Relaxed point defects in CsMgAlTe3 (C2/c)

Each is one defect in a periodic cell, named by the atoms that it adds and removes. Nearby atoms may have rearranged, and its site needn't be the most stable one. Unless it was free, the lattice is the bulk crystal's, which may come from another functional.

Li in place of one Mg atom (Al16Cs16LiMg15Te48, charge +1), loosely relaxed in r2SCAN+rVV10:
96
Lattice="0 -12.1877 0 -12.1877 0 0.0014 3.0435 0 -24.1451" pbc="T T T"
Te -5.237 -6.835 -22.789
Te -2.224 -9.952 -22.745
Te -8.422 -3.887 -22.708
Te 0.597 -1.079 -22.638
Cs -8.182 -9.713 -22.483
Cs -2.409 -3.899 -22.418
Cs -5.19 -0.695 -22.404
Cs 0.802 -6.878 -22.341
Al -3.696 -8.342 -21.207
Al -6.832 -5.409 -21.177
Al 2.489 -2.172 -21.182
Al -0.767 -11.503 -21.135
Te -8.201 -0.401 -20.036
Te -5.278 -9.939 -19.883
Te -8.396 -7.03 -19.915
Te -5.277 -3.776 -19.857
Te 0.803 -9.887 -19.838
Te -2.126 -6.738 -19.837
Te -2.338 -0.919 -19.784
Te 1.328 -3.55 -19.129
Mg -6.829 -2.083 -18.364
Mg 2.274 -11.466 -18.111
Mg -3.802 -11.428 -18.106
Mg -6.808 -8.435 -18.144
Mg -0.807 -8.426 -18.071
Li -9.848 -5.919 -18.065
Mg -3.819 -5.385 -18.111
Mg -0.776 -2.101 -17.865
Te -8.926 -3.493 -17.051
Te -8.432 -9.896 -16.388
Te -5.511 -6.73 -16.378
Te -2.345 -3.781 -16.376
Te -5.263 -0.93 -16.43
Te -2.347 -9.923 -16.33
Te 0.792 -7.031 -16.297
Te 0.548 -0.384 -16.186
Al -6.85 -11.507 -15.091
Al -3.936 -8.333 -15.012
Al -0.788 -5.407 -15.045
Al -10.137 -2.141 -15.023
Cs -8.417 -6.879 -13.848
Cs -5.204 -3.911 -13.784
Cs -2.429 -0.696 -13.793
Cs 0.551 -9.714 -13.711
Te -8.206 -1.092 -13.591
Te -5.41 -9.944 -13.478
Te 0.774 -3.86 -13.51
Te -2.388 -6.832 -13.437
Te -0.772 -11.465 -10.659
Te -9.89 -8.378 -10.663
Te -6.882 -5.348 -10.684
Te -3.813 -2.275 -10.664
Cs -6.88 -11.438 -10.278
Cs -3.849 -8.423 -10.262
Cs -0.761 -5.311 -10.265
Cs -9.926 -2.311 -10.276
Al 0.756 -9.911 -9.121
Al -8.379 -6.859 -9.075
Al -5.348 -3.819 -9.128
Al -2.293 -0.775 -9.064
Te -9.839 -11.504 -7.805
Te -0.837 -8.314 -7.812
Te -3.75 -5.412 -7.816
Te -6.934 -2.224 -7.807
Te -3.878 -11.372 -7.731
Te -6.798 -8.447 -7.732
Te -9.965 -5.278 -7.73
Te -0.702 -2.358 -7.729
Mg -8.438 -9.914 -6.037
Mg -2.229 -9.906 -6.038
Mg 0.757 -6.922 -6.037
Mg -5.329 -6.808 -6.037
Mg -8.32 -3.818 -6.032
Mg -2.347 -3.827 -6.042
Mg -5.336 -0.835 -6.036
Mg -11.424 -0.715 -6.035
Te -0.823 -11.496 -4.274
Te -6.793 -11.375 -4.338
Te -3.865 -8.443 -4.335
Te -9.836 -8.322 -4.268
Te -6.91 -5.404 -4.266
Te -0.706 -5.281 -4.335
Te -9.96 -2.352 -4.336
Te -3.738 -2.232 -4.271
Al -2.288 -6.859 -2.992
Al -8.374 -0.771 -3.003
Al -11.423 -9.911 -2.948
Al -5.317 -3.822 -2.943
Cs -3.783 -11.438 -1.813
Cs -6.815 -8.421 -1.831
Cs -9.905 -5.312 -1.826
Cs -0.736 -2.308 -1.812
Te -9.896 -11.462 -1.406
Te -0.778 -8.378 -1.403
Te -3.784 -5.347 -1.382
Te -6.853 -2.277 -1.408

Li in place of one Mg atom (Al16Cs16LiMg15Te48, atomic moments summing to 0.6 μB), relaxed in r2SCAN+rVV10:
96
Lattice="0 -12.1877 0 -12.1877 0 0.0014 3.0435 0 -24.1451" pbc="T T T"
Te -2.235 -9.927 -22.757
Te -5.238 -6.808 -22.786
Te -8.369 -3.833 -22.739
Te 0.695 -0.887 -22.715
Cs -8.309 -9.821 -22.389
Cs 0.847 -6.766 -22.261
Cs -2.246 -3.809 -22.301
Cs -5.255 -0.751 -22.339
Al -0.752 -11.456 -21.151
Al -3.735 -8.349 -21.217
Al -6.83 -5.377 -21.175
Al 2.374 -2.252 -21.174
Te -8.265 -0.548 -19.951
Te -5.309 -9.946 -19.88
Te -8.381 -6.989 -19.887
Te 0.814 -9.849 -19.826
Te -2.169 -6.761 -19.839
Te -5.273 -3.755 -19.837
Te -2.308 -0.866 -19.781
Te 1.077 -3.764 -19.461
Mg -6.925 -2.223 -18.225
Mg 2.274 -11.467 -18.107
Mg -3.798 -11.407 -18.105
Mg -6.802 -8.408 -18.139
Mg -0.816 -8.408 -18.07
Li -9.881 -5.765 -18.091
Mg -3.82 -5.372 -18.107
Mg -0.692 -2.226 -17.986
Te -8.658 -3.756 -16.709
Te -8.444 -9.849 -16.395
Te -5.468 -6.752 -16.368
Te -2.357 -3.754 -16.386
Te -5.294 -0.87 -16.434
Te -2.299 -9.947 -16.317
Te 0.776 -6.994 -16.323
Te 0.626 -0.539 -16.256
Al -6.868 -11.457 -15.078
Al -0.791 -5.375 -15.052
Al -3.888 -8.342 -15.009
Al -10.001 -2.24 -15.044
Cs -8.466 -6.767 -13.925
Cs -5.374 -3.812 -13.891
Cs -2.369 -0.755 -13.853
Cs 0.689 -9.826 -13.798
Te -5.389 -9.923 -13.477
Te 0.736 -3.822 -13.487
Te -8.316 -0.88 -13.507
Te -2.387 -6.801 -13.441
Te -0.777 -11.455 -10.678
Te -9.886 -8.374 -10.688
Te -6.872 -5.358 -10.692
Te -3.815 -2.281 -10.687
Cs -6.864 -11.426 -10.295
Cs -3.846 -8.417 -10.289
Cs -0.756 -5.319 -10.289
Cs -9.932 -2.309 -10.294
Al 0.76 -9.908 -9.144
Al -8.378 -6.866 -9.09
Al -5.342 -3.821 -9.145
Al -2.293 -0.778 -9.088
Te -9.841 -11.504 -7.816
Te -0.834 -8.315 -7.822
Te -3.749 -5.414 -7.822
Te -6.931 -2.227 -7.819
Te -3.873 -11.38 -7.735
Te -6.799 -8.45 -7.732
Te -9.96 -5.283 -7.736
Te -0.705 -2.358 -7.734
Mg -8.44 -9.922 -6.036
Mg -2.228 -9.905 -6.045
Mg 0.756 -6.924 -6.04
Mg -5.328 -6.808 -6.039
Mg -8.318 -3.816 -6.038
Mg -2.349 -3.831 -6.043
Mg -5.339 -0.838 -6.039
Mg -11.423 -0.714 -6.038
Te -0.821 -11.491 -4.275
Te -6.801 -11.389 -4.333
Te -3.86 -8.44 -4.336
Te -9.845 -8.331 -4.269
Te -6.911 -5.403 -4.269
Te -0.713 -5.29 -4.334
Te -9.953 -2.347 -4.337
Te -3.749 -2.245 -4.272
Al -2.287 -6.865 -2.967
Al -8.374 -0.777 -2.969
Al -11.428 -9.91 -2.925
Al -5.327 -3.825 -2.922
Cs -3.797 -11.431 -1.804
Cs -6.822 -8.413 -1.811
Cs -9.908 -5.323 -1.811
Cs -0.735 -2.305 -1.805
Te -9.894 -11.453 -1.381
Te -0.777 -8.377 -1.373
Te -3.798 -5.356 -1.367
Te -6.855 -2.289 -1.373

Li in place of one Mg atom (Al32Cs32LiMg31Te96, charge -1), relaxed in r2SCAN+rVV10:
192
Lattice="12.1877 -12.1877 -0.0014 12.1877 12.1877 -0.0014 -3.0435 0 24.1451" pbc="T T T"
Te 15.987 -6.848 1.378
Te 12.958 -3.818 1.386
Te 9.89 -0.754 1.376
Te 22.064 -0.769 1.364
Te 6.865 2.277 1.387
Te 19.024 2.267 1.369
Te 15.983 5.343 1.37
Te 12.947 8.341 1.369
Cs 12.899 -9.922 1.833
Cs 9.911 -6.912 1.841
Cs 6.822 -3.801 1.814
Cs 19.053 -3.773 1.814
Cs 3.781 -0.784 1.845
Cs 16.036 -0.766 1.821
Cs 12.944 2.312 1.807
Cs 9.928 5.343 1.823
Al 11.424 -2.286 2.929
Al 5.326 3.809 2.941
Al 17.525 3.815 2.917
Al 11.469 9.944 2.941
Al 14.475 -5.338 2.98
Al 8.377 0.761 2.976
Al 20.605 0.798 2.981
Al 14.475 6.866 2.968
Te 9.999 -9.867 4.332
Te 12.911 -6.908 4.348
Te 6.912 -6.792 4.27
Te 9.841 -3.868 4.267
Te 16.058 -3.757 4.335
Te 6.802 -0.81 4.346
Te 19.012 -0.807 4.323
Te 13.011 -0.698 4.263
Te 0.808 -0.646 4.259
Te 3.744 2.236 4.275
Te 15.94 2.229 4.263
Te 9.956 2.339 4.337
Te 12.899 5.291 4.344
Te 6.921 5.399 4.26
Te 9.852 8.343 4.253
Te 3.846 -3.75 4.356
Li 11.432 -11.485 6.041
Mg 8.361 -8.422 5.981
Mg 5.324 -5.39 6.029
Mg 17.532 -5.389 6.041
Mg 11.428 -5.282 6.033
Mg 8.436 -2.287 6.039
Mg 14.419 -2.289 6.029
Mg 2.166 -2.231 6.012
Mg 11.427 0.705 6.035
Mg 5.313 0.821 6.048
Mg 17.545 0.82 6.019
Mg 8.316 3.815 6.036
Mg 14.539 3.816 6.031
Mg 11.427 6.951 6.034
Mg 14.499 -8.417 6.085
Mg 20.688 -2.227 6.054
Te 12.86 -9.862 7.736
Te 9.947 -6.91 7.719
Te 6.798 -3.756 7.733
Te 19.01 -3.747 7.711
Te 3.844 -0.808 7.74
Te 16.055 -0.812 7.719
Te 12.898 2.342 7.732
Te 9.957 5.288 7.723
Te 15.943 -6.788 7.802
Te 13.015 -3.869 7.802
Te 9.842 -0.697 7.807
Te 22.046 -0.644 7.81
Te 6.915 2.231 7.806
Te 19.114 2.233 7.792
Te 15.934 5.399 7.809
Te 13.002 8.342 7.816
Al 8.381 -5.339 9.081
Al 11.431 -2.285 9.136
Al 2.252 0.798 9.082
Al 14.479 0.76 9.085
Al 5.33 3.817 9.149
Al 17.53 3.808 9.121
Al 8.381 6.866 9.094
Al 11.386 9.945 9.123
Cs 9.961 -9.924 10.235
Cs 12.942 -6.911 10.229
Cs 6.816 -0.767 10.247
Cs 19.071 -0.785 10.224
Cs 12.925 5.343 10.243
Cs 3.802 -3.771 10.252
Cs 16.034 -3.796 10.256
Cs 9.912 2.314 10.262
Te 6.87 -6.849 10.683
Te 9.895 -3.817 10.677
Te 0.788 -0.765 10.699
Te 12.965 -0.752 10.686
Te 3.832 2.265 10.695
Te 15.991 2.275 10.674
Te 6.873 5.345 10.694
Te 9.908 8.34 10.694
Te 14.46 -5.336 13.447
Te 20.552 0.761 13.446
Te 11.435 -8.364 13.458
Te 5.349 -2.278 13.458
Te 17.531 -2.272 13.454
Te 8.37 0.753 13.45
Te 11.443 3.817 13.457
Te 14.465 6.848 13.451
Cs 11.415 9.894 13.844
Cs 8.4 -5.323 13.868
Cs 11.414 -2.305 13.855
Cs 2.298 0.776 13.862
Cs 14.497 0.777 13.866
Cs 5.319 3.796 13.851
Cs 17.513 3.791 13.852
Cs 8.396 6.873 13.865
Al 9.903 -9.903 14.998
Al 12.952 -6.854 15.045
Al 3.81 -3.808 15.003
Al 15.998 -3.809 14.998
Al 6.858 -0.76 15.048
Al 19.049 -0.757 15.043
Al 9.904 2.285 15
Al 12.955 5.336 15.048
Te 8.316 -8.318 16.337
Te 5.398 -5.398 16.334
Te 2.222 -2.222 16.336
Te 14.411 -2.224 16.337
Te -0.696 0.697 16.333
Te 11.492 0.697 16.333
Te 8.317 3.871 16.335
Te 5.397 6.791 16.335
Te 11.373 -5.276 16.412
Te 8.442 -2.341 16.403
Te 5.28 0.818 16.41
Te 17.469 0.818 16.41
Te 2.347 3.752 16.403
Te 14.536 3.753 16.404
Te 11.375 6.912 16.411
Te 8.443 9.849 16.403
Mg 9.905 -6.917 18.107
Mg 6.801 -3.808 18.102
Mg 13.009 -3.807 18.111
Mg 3.81 -0.822 18.107
Mg 16 -0.822 18.107
Mg 9.906 -0.703 18.106
Mg 0.706 2.286 18.101
Mg 6.916 2.288 18.111
Mg 12.895 2.286 18.103
Mg 19.104 2.288 18.112
Mg 9.905 5.272 18.107
Mg 3.81 5.391 18.105
Mg 16.001 5.391 18.108
Mg 6.801 8.382 18.101
Mg 13.01 8.383 18.112
Mg 9.906 11.486 18.107
Te 8.436 -5.277 19.802
Te 11.37 -2.338 19.81
Te 2.341 0.818 19.803
Te 14.53 0.818 19.804
Te 5.276 3.755 19.81
Te 17.464 3.754 19.811
Te 8.435 6.911 19.803
Te 11.37 9.85 19.811
Te 11.494 -8.319 19.876
Te 14.412 -5.397 19.878
Te 5.4 -2.225 19.876
Te 17.589 -2.224 19.877
Te 8.319 0.697 19.879
Te 20.507 0.697 19.879
Te 11.494 3.869 19.878
Te 14.413 6.792 19.878
Al 9.907 -9.904 21.218
Al 6.858 -6.854 21.174
Al 3.812 -3.809 21.218
Al 15.999 -3.808 21.214
Al 0.762 -0.757 21.175
Al 12.953 -0.76 21.171
Al 9.906 2.285 21.216
Al 6.857 5.336 21.171
Cs 11.412 -5.324 22.345
Cs 5.315 0.775 22.346
Cs 11.416 6.87 22.348
Cs 8.395 -2.304 22.357
Cs 17.513 0.774 22.351
Cs 2.296 3.792 22.36
Cs 14.49 3.797 22.362
Cs 8.395 9.894 22.368
Te 8.378 -8.364 22.759
Te 5.35 -5.334 22.77
Te 2.281 -2.272 22.763
Te 14.463 -2.278 22.759
Te -0.742 0.761 22.77
Te 11.44 0.754 22.767
Te 8.37 3.818 22.76
Te 5.344 6.848 22.765
